Relaxed surfaces of AlP (P63/mmc)

Miller indices refer to the conventional cell with roughly a = 3.6 Å, c = 5.7 Å. A slab's termination, or an adsorbate's site, needn't be the most stable one. Unless it was free, the lattice is the bulk crystal's, which may come from another functional.

A (10-12) slab (8 Al and 8 P atoms), relaxed in r2SCAN:
16
Lattice="3.5982 0 0 0 8.4494 0 0 0 20.9338" pbc="T T F"
P 1.799 0.04 6.913
Al 0 1.535 7.407
P 1.799 3.613 7.468
Al 1.799 6.09 7.618
P 0 6.334 9.149
Al 0 3.781 9.196
Al 1.799 8.294 9.374
P 0 1.416 9.852
P 1.799 3.991 11.082
Al 0 5.562 11.559
Al 1.799 1.626 11.737
P 1.799 7.522 11.784
Al 0 7.767 13.316
P 0 1.794 13.465
Al 1.799 3.872 13.526
P 0 5.367 14.021

A (10-12) slab with Cl added as an adsorbate (16 Al, 1 Cl and 16 P atoms), relaxed in r2SCAN with the first 16 atoms held:
33
Lattice="7.1964 0 0 0 8.4494 0 0 0 20.9338" pbc="T T F"
P 1.799 0.04 5.663
P 5.397 0.04 5.663
Al 0 1.535 6.157
Al 3.598 1.535 6.157
P 1.799 3.613 6.218
P 5.397 3.613 6.218
Al 1.799 6.09 6.368
Al 5.397 6.09 6.368
Al 0 3.781 7.946
Al 3.598 3.781 7.946
P 0 6.334 7.899
P 3.598 6.334 7.899
Al 1.799 8.294 8.124
Al 5.397 8.294 8.124
P 0 1.416 8.602
P 3.598 1.416 8.602
P 1.799 4.008 9.823
P 5.397 3.996 9.776
Al 3.627 5.622 10.343
Al 7.168 5.622 10.343
Al 5.397 1.593 10.432
Al 1.799 1.62 10.453
P 1.799 7.508 10.518
P 5.397 7.546 10.694
P 3.616 1.807 12.178
P 7.179 1.807 12.178
Al 5.397 3.726 12.2
Al 1.799 3.749 12.266
Al 0.167 7.76 12.29
Al 3.432 7.76 12.29
P 3.63 5.297 12.753
P 7.165 5.297 12.753
Cl 1.799 7.935 14.007

A (10-12) slab with Cl added as an adsorbate (16 Al, 1 Cl and 16 P atoms), relaxed in r2SCAN with the first 16 atoms held:
33
Lattice="7.1964 0 0 0 8.4494 0 0 0 20.9338" pbc="T T F"
P 1.799 0.04 5.663
P 5.397 0.04 5.663
Al 0 1.535 6.157
Al 3.598 1.535 6.157
P 1.799 3.613 6.218
P 5.397 3.613 6.218
Al 1.799 6.09 6.368
Al 5.397 6.09 6.368
Al 0 3.781 7.946
Al 3.598 3.781 7.946
P 0 6.334 7.899
P 3.598 6.334 7.899
Al 1.799 8.294 8.124
Al 5.397 8.294 8.124
P 0 1.416 8.602
P 3.598 1.416 8.602
P 5.397 3.962 9.832
P 1.799 3.974 9.935
Al 1.799 1.57 10.442
Al 3.651 5.524 10.355
Al 7.143 5.524 10.355
P 1.799 7.399 10.42
P 5.397 7.68 10.598
Al 5.397 1.825 10.9
Al 0.101 7.828 12.032
Al 3.497 7.828 12.032
P 0.152 1.743 12.301
P 3.446 1.743 12.301
Al 1.799 3.719 12.358
P 0.147 5.531 12.818
P 3.451 5.531 12.818
Al 5.397 4.67 13.629
Cl 5.397 3.47 15.343

A (10-12) slab with Cl added as an adsorbate (16 Al, 1 Cl and 16 P atoms), relaxed in r2SCAN with the first 16 atoms held:
33
Lattice="7.1964 0 0 0 8.4494 0 0 0 20.9338" pbc="T T F"
P 1.799 0.04 5.663
P 5.397 0.04 5.663
Al 0 1.535 6.157
Al 3.598 1.535 6.157
P 1.799 3.613 6.218
P 5.397 3.613 6.218
Al 1.799 6.09 6.368
Al 5.397 6.09 6.368
Al 0 3.781 7.946
Al 3.598 3.781 7.946
P 0 6.334 7.899
P 3.598 6.334 7.899
Al 1.799 8.294 8.124
Al 5.397 8.294 8.124
P 0 1.416 8.602
P 3.598 1.416 8.602
P 1.796 4.064 10.01
P 5.401 4.064 10.01
Al 0 5.632 10.153
Al 3.598 5.64 10.393
Al 1.855 1.654 10.455
Al 5.342 1.654 10.455
P 1.8 7.509 10.647
P 5.397 7.509 10.647
P 0 1.675 12.003
Al 0 7.833 12.199
Al 3.598 7.811 12.17
P 3.598 1.858 12.328
Al 1.996 3.859 12.439
Al 5.2 3.859 12.439
P 3.598 5.512 12.974
P 0 3.218 13.529
Cl 0 6.812 14.048

A (11-24) slab (16 Al and 16 P atoms), relaxed in RPBE:
32
Lattice="6.2907 0 0 0 9.2865 0 0 0 21.8398" pbc="T T F"
P 0.897 4.153 6.863
P 5.393 8.797 6.863
Al 6.23 1.834 7.206
Al 0.061 6.478 7.206
P 4.121 2.623 8.024
P 2.17 7.266 8.024
Al 3.373 0.142 8.118
Al 2.917 4.785 8.118
P 1.2 1.27 9.18
Al 6.244 3.724 9.192
P 5.091 5.913 9.18
Al 0.047 8.367 9.192
Al 3.202 2.151 10.317
Al 3.089 6.794 10.317
P 2.102 4.49 10.405
P 4.189 9.133 10.405
P 5.247 3.102 11.435
P 1.044 7.745 11.435
Al 6.234 0.797 11.523
Al 0.056 5.441 11.523
Al 3.098 3.867 12.648
Al 3.192 8.511 12.648
P 1.946 1.678 12.66
P 4.345 6.321 12.66
Al 6.063 2.806 13.722
Al 0.228 7.449 13.722
P 5.316 0.325 13.816
P 0.975 4.968 13.816
Al 3.206 1.114 14.634
Al 3.085 5.757 14.634
P 4.043 3.438 14.976
P 2.248 8.081 14.976

A (11-24) slab with Cl added as an adsorbate (16 Al, 1 Cl and 16 P atoms), relaxed in RPBE with the first 16 atoms held:
33
Lattice="6.2907 0 0 0 9.2865 0 0 0 21.8398" pbc="T T F"
P 0.897 4.153 5.613
P 5.393 8.797 5.613
Al 6.23 1.834 5.956
Al 0.061 6.478 5.956
P 4.121 2.623 6.774
P 2.17 7.266 6.774
Al 3.373 0.142 6.868
Al 2.917 4.785 6.868
P 1.2 1.27 7.93
Al 6.244 3.724 7.942
P 5.091 5.913 7.93
Al 0.047 8.367 7.942
Al 3.202 2.151 9.067
Al 3.089 6.794 9.067
P 2.102 4.49 9.155
P 4.189 9.133 9.155
P 5.229 3.096 10.228
P 0.987 7.699 10.167
Al 6.29 5.409 10.295
Al 6.109 0.815 10.405
P 1.955 1.533 11.301
Al 3.059 3.763 11.419
P 4.342 6.365 11.479
Al 3.135 8.566 11.451
P 0.971 4.826 12.454
Al 0.103 7.579 12.458
P 5.11 0.374 12.635
Al 6.059 2.736 12.857
Al 2.97 5.751 13.361
Al 2.809 1.256 13.558
P 3.945 3.469 13.723
P 2.137 8.038 13.709
Cl 0.963 2.004 14.842

A (11-24) slab with Cl added as an adsorbate (16 Al, 1 Cl and 16 P atoms), relaxed in RPBE with the first 16 atoms held:
33
Lattice="6.2907 0 0 0 9.2865 0 0 0 21.8398" pbc="T T F"
P 0.897 4.153 5.613
P 5.393 8.797 5.613
Al 6.23 1.834 5.956
Al 0.061 6.478 5.956
P 4.121 2.623 6.774
P 2.17 7.266 6.774
Al 3.373 0.142 6.868
Al 2.917 4.785 6.868
P 1.2 1.27 7.93
Al 6.244 3.724 7.942
P 5.091 5.913 7.93
Al 0.047 8.367 7.942
Al 3.202 2.151 9.067
Al 3.089 6.794 9.067
P 2.102 4.49 9.155
P 4.189 9.133 9.155
P 5.268 3.037 10.169
Al 0.113 5.481 10.245
P 1.101 7.779 10.205
Al 0.029 0.814 10.282
P 4.286 6.053 11.203
Al 3.423 8.268 11.475
P 1.885 1.811 11.606
Al 3.057 3.987 11.625
P 5.34 0.206 12.477
Al 6.061 2.969 12.475
Al 0.478 7.531 12.545
P 0.955 5.095 12.666
Al 3.298 1.087 13.418
P 2.474 8.024 13.741
P 4.091 3.368 13.837
Al 2.733 5.524 14.265
Cl 2.27 5.387 16.347

A (11-24) slab (16 Al and 16 P atoms), relaxed in RPBE with the first 16 atoms held:
32
Lattice="6.2907 0 0 0 9.2865 0 0 0 21.8398" pbc="T T F"
P 0.897 4.153 5.613
P 5.393 8.797 5.613
Al 6.23 1.834 5.956
Al 0.061 6.478 5.956
P 4.121 2.623 6.774
P 2.17 7.266 6.774
Al 3.373 0.142 6.868
Al 2.917 4.785 6.868
P 1.2 1.27 7.93
Al 6.244 3.724 7.942
P 5.091 5.913 7.93
Al 0.047 8.367 7.942
Al 3.202 2.151 9.067
Al 3.089 6.794 9.067
P 2.102 4.49 9.155
P 4.189 9.133 9.155
P 5.183 3.135 10.243
P 0.988 7.714 10.185
Al 6.132 0.824 10.346
Al 6.267 5.45 10.266
P 1.988 1.505 11.28
Al 3.1 8.518 11.385
Al 2.966 3.732 11.451
P 4.369 6.429 11.559
P 0.954 4.852 12.467
Al 0.14 7.596 12.474
Al 5.824 2.885 12.596
P 5.297 0.475 12.701
Al 3.09 1.126 13.386
Al 2.96 5.762 13.394
P 3.86 3.466 13.845
P 2.149 8.081 13.758

A (10-12) slab with OH added as an adsorbate (16 Al, 1 H, 1 O and 16 P atoms), relaxed in RPBE with the first 16 atoms held:
34
Lattice="7.2639 0 0 0 8.5469 0 0 0 21.0175" pbc="T T F"
P 1.816 0.045 5.649
P 5.448 0.045 5.649
Al 0 1.556 6.17
Al 3.632 1.556 6.17
P 1.816 3.661 6.211
P 5.448 3.661 6.211
Al 1.816 6.161 6.388
Al 5.448 6.161 6.388
P 0 6.425 7.938
P 3.632 6.425 7.938
Al 0 3.844 7.957
Al 3.632 3.844 7.957
Al 1.816 8.423 8.143
Al 5.448 8.423 8.143
P 0 1.461 8.642
P 3.632 1.461 8.642
P 5.445 4.055 9.893
Al 5.45 1.649 10.412
Al 1.814 1.672 10.464
P 1.81 4.183 10.461
Al 3.71 5.674 10.492
Al 7.17 5.673 10.496
P 5.453 7.709 10.454
P 1.816 7.666 10.729
Al 3.745 7.991 12.112
Al 7.152 7.971 12.124
P 3.73 1.831 12.35
Al 5.481 3.651 12.333
P 7.208 1.82 12.355
Al 1.83 3.253 12.761
P 4.304 5.814 13.016
P 6.548 5.795 13.058
O 1.76 3.99 14.319
H 2.509 4.541 14.593

A (10-12) slab with F added as an adsorbate (16 Al, 1 F and 16 P atoms), relaxed in r2SCAN with the first 16 atoms held:
33
Lattice="7.1964 0 0 0 8.4494 0 0 0 20.9338" pbc="T T F"
P 1.799 0.04 5.663
P 5.397 0.04 5.663
Al 0 1.535 6.157
Al 3.598 1.535 6.157
P 1.799 3.613 6.218
P 5.397 3.613 6.218
Al 1.799 6.09 6.368
Al 5.397 6.09 6.368
Al 0 3.781 7.946
Al 3.598 3.781 7.946
P 0 6.334 7.899
P 3.598 6.334 7.899
Al 1.799 8.294 8.124
Al 5.397 8.294 8.124
P 0 1.416 8.602
P 3.598 1.416 8.602
P 1.799 3.996 9.809
P 5.397 4.011 9.83
Al 5.397 1.627 10.446
Al 0.029 5.628 10.352
Al 3.57 5.628 10.352
P 5.397 7.483 10.418
Al 1.799 1.587 10.466
P 1.799 7.558 10.715
P 3.605 1.802 12.206
P 7.19 1.802 12.206
Al 1.799 3.769 12.23
Al 5.397 3.743 12.274
Al 3.855 7.767 12.271
Al 6.939 7.767 12.271
P 0.003 5.322 12.777
P 3.596 5.322 12.777
F 5.397 7.861 13.314

A (10-12) slab with F added as an adsorbate (16 Al, 1 F and 16 P atoms), relaxed in r2SCAN with the first 16 atoms held:
33
Lattice="7.1964 0 0 0 8.4494 0 0 0 20.9338" pbc="T T F"
P 1.799 0.04 5.663
P 5.397 0.04 5.663
Al 0 1.535 6.157
Al 3.598 1.535 6.157
P 1.799 3.613 6.218
P 5.397 3.613 6.218
Al 1.799 6.09 6.368
Al 5.397 6.09 6.368
Al 0 3.781 7.946
Al 3.598 3.781 7.946
P 0 6.334 7.899
P 3.598 6.334 7.899
Al 1.799 8.294 8.124
Al 5.397 8.294 8.124
P 0 1.416 8.602
P 3.598 1.416 8.602
P 5.397 3.986 9.852
P 1.799 4.111 10.337
Al 1.799 1.609 10.377
Al 5.397 1.608 10.359
Al 3.686 5.596 10.425
Al 7.108 5.596 10.425
P 5.397 7.609 10.419
P 1.799 7.543 10.681
Al 3.702 7.847 12.059
Al 7.093 7.847 12.059
P 3.669 1.771 12.283
P 7.126 1.771 12.283
Al 5.397 3.571 12.279
Al 1.799 3.191 12.584
P 4.284 5.687 12.935
P 6.51 5.687 12.935
F 1.799 4.063 13.984

A (11-24) slab with F added as an adsorbate (16 Al, 1 F and 16 P atoms), relaxed in r2SCAN with the first 16 atoms held:
33
Lattice="6.2323 0 0 0 9.1837 0 0 0 21.7439" pbc="T T F"
P 0.886 1.269 5.617
P 5.346 5.861 5.617
Al 0.061 3.575 5.952
Al 6.171 8.167 5.952
Al 2.893 1.896 6.844
P 2.152 4.35 6.753
Al 3.339 6.488 6.844
P 4.081 8.942 6.753
Al 6.191 0.836 7.924
P 5.052 3.007 7.907
Al 0.041 5.427 7.924
P 1.18 7.599 7.907
Al 3.064 3.883 9.018
Al 3.168 8.475 9.018
P 2.084 1.604 9.108
P 4.149 6.196 9.108
P 5.265 0.157 10.125
P 1.08 4.814 10.212
Al 0.024 7.083 10.253
Al 0.209 2.554 10.378
P 4.267 3.225 11.129
Al 3.137 1.028 11.411
Al 3.214 5.448 11.379
P 1.964 8.037 11.454
Al 6.175 0.08 12.379
P 5.293 6.465 12.38
P 1.206 2.118 12.562
Al 0.292 4.42 12.869
Al 3.353 7.436 13.301
Al 3.643 3.041 13.427
P 4.188 0.555 13.642
P 2.397 5.144 13.722
F 5.254 3.729 14.029

A (11-24) slab (16 Al and 16 P atoms), relaxed in r2SCAN with the first 16 atoms held:
32
Lattice="6.2323 0 0 0 9.1837 0 0 0 21.7439" pbc="T T F"
P 0.886 1.269 5.617
P 5.346 5.861 5.617
Al 0.061 3.575 5.952
Al 6.171 8.167 5.952
Al 2.893 1.896 6.844
P 2.152 4.35 6.753
Al 3.339 6.488 6.844
P 4.081 8.942 6.753
Al 6.191 0.836 7.924
P 5.052 3.007 7.907
Al 0.041 5.427 7.924
P 1.18 7.599 7.907
Al 3.064 3.883 9.018
Al 3.168 8.475 9.018
P 2.084 1.604 9.108
P 4.149 6.196 9.108
P 5.199 0.207 10.132
P 1.032 4.799 10.132
Al 0.051 2.52 10.224
Al 6.181 7.112 10.223
Al 3.073 0.974 11.317
P 4.296 3.396 11.336
Al 3.16 5.569 11.316
P 1.937 7.987 11.335
Al 0.225 4.508 12.397
Al 6.007 9.099 12.396
P 0.962 2.054 12.489
P 5.269 6.647 12.489
Al 3.051 2.827 13.289
Al 3.179 7.421 13.288
P 3.999 0.544 13.624
P 2.233 5.135 13.623

A (21-31) slab (40 Al and 40 P atoms), relaxed in r2SCAN with the first 30 atoms held:
80
Lattice="8.4494 0 0 -3.1082 13.1276 0 0 0 25.4547" pbc="T T F"
P 2.868 5.864 10.901
P 1.314 12.428 10.901
Al 0.372 5.526 10.997
Al -1.182 12.09 10.997
P 6.326 5.189 11.093
P 4.772 11.753 11.093
Al 2.298 3.503 11.574
Al 0.744 10.067 11.574
P 6.72 1.817 12.054
P 5.166 8.38 12.054
P 1.729 1.142 12.247
Al 4.225 1.479 12.151
P 0.175 7.706 12.247
Al 2.671 8.043 12.151
Al 4.597 6.02 12.727
Al 3.043 12.583 12.727
P 0.569 4.333 13.208
P -0.985 10.897 13.208
Al 6.523 3.996 13.304
Al 4.969 10.56 13.304
P 4.028 3.659 13.4
P 2.474 10.223 13.4
Al 0 1.972 13.881
Al -1.554 8.536 13.881
P 4.422 0.286 14.361
P 2.868 6.85 14.361
Al 0.372 6.513 14.458
Al -1.182 13.077 14.458
P 6.326 6.175 14.554
P 4.772 12.739 14.554
P 2.217 4.493 6.854
P 0.784 10.877 6.866
P 4.874 10.575 7.212
Al 5.058 12.848 7.388
P 6.402 3.668 7.484
Al 0.047 4.619 7.754
Al -1.346 10.992 7.764
P 4.781 7.125 8.059
P 6.295 0.551 8.374
Al 2.328 2.793 8.406
Al 0.733 9.126 8.433
P 1.722 0.369 8.511
Al 2.616 6.206 8.537
Al 1.03 12.613 8.5
P 0.155 6.817 8.678
Al 5.21 4.985 8.985
Al 3.531 11.357 9.168
Al 4.846 8.885 9.633
Al 6.456 2.658 9.661
P -1.137 9.859 9.84
P 0.504 3.306 9.864
P 2.487 9.358 9.942
P 4.058 2.887 9.952
Al -1.455 7.45 10.512
Al 0.028 0.959 10.58
Al 2.271 4.517 14.875
Al 0.645 11.154 14.942
P 6.69 2.589 15.503
P 5.152 9.245 15.513
P 1.795 2.169 15.591
P 0.327 8.744 15.615
Al 4.292 2.817 15.794
Al 2.794 9.718 15.822
Al 4.109 7.246 16.287
Al 5.538 0.49 16.47
P -0.965 11.786 16.777
P 0.577 5.106 16.943
Al 5.024 12.397 16.918
Al -0.03 2.683 17.049
Al 6.609 5.99 16.955
Al -1.543 9.477 17.022
P 4.453 4.925 17.08
P 2.859 11.478 17.395
Al 2.251 0.856 17.701
Al 0.536 7.611 17.691
P 4.346 1.807 17.97
Al 2.582 5.756 18.067
P 2.765 8.028 18.242
P 0.082 0.982 18.601
P -1.593 7.726 18.589
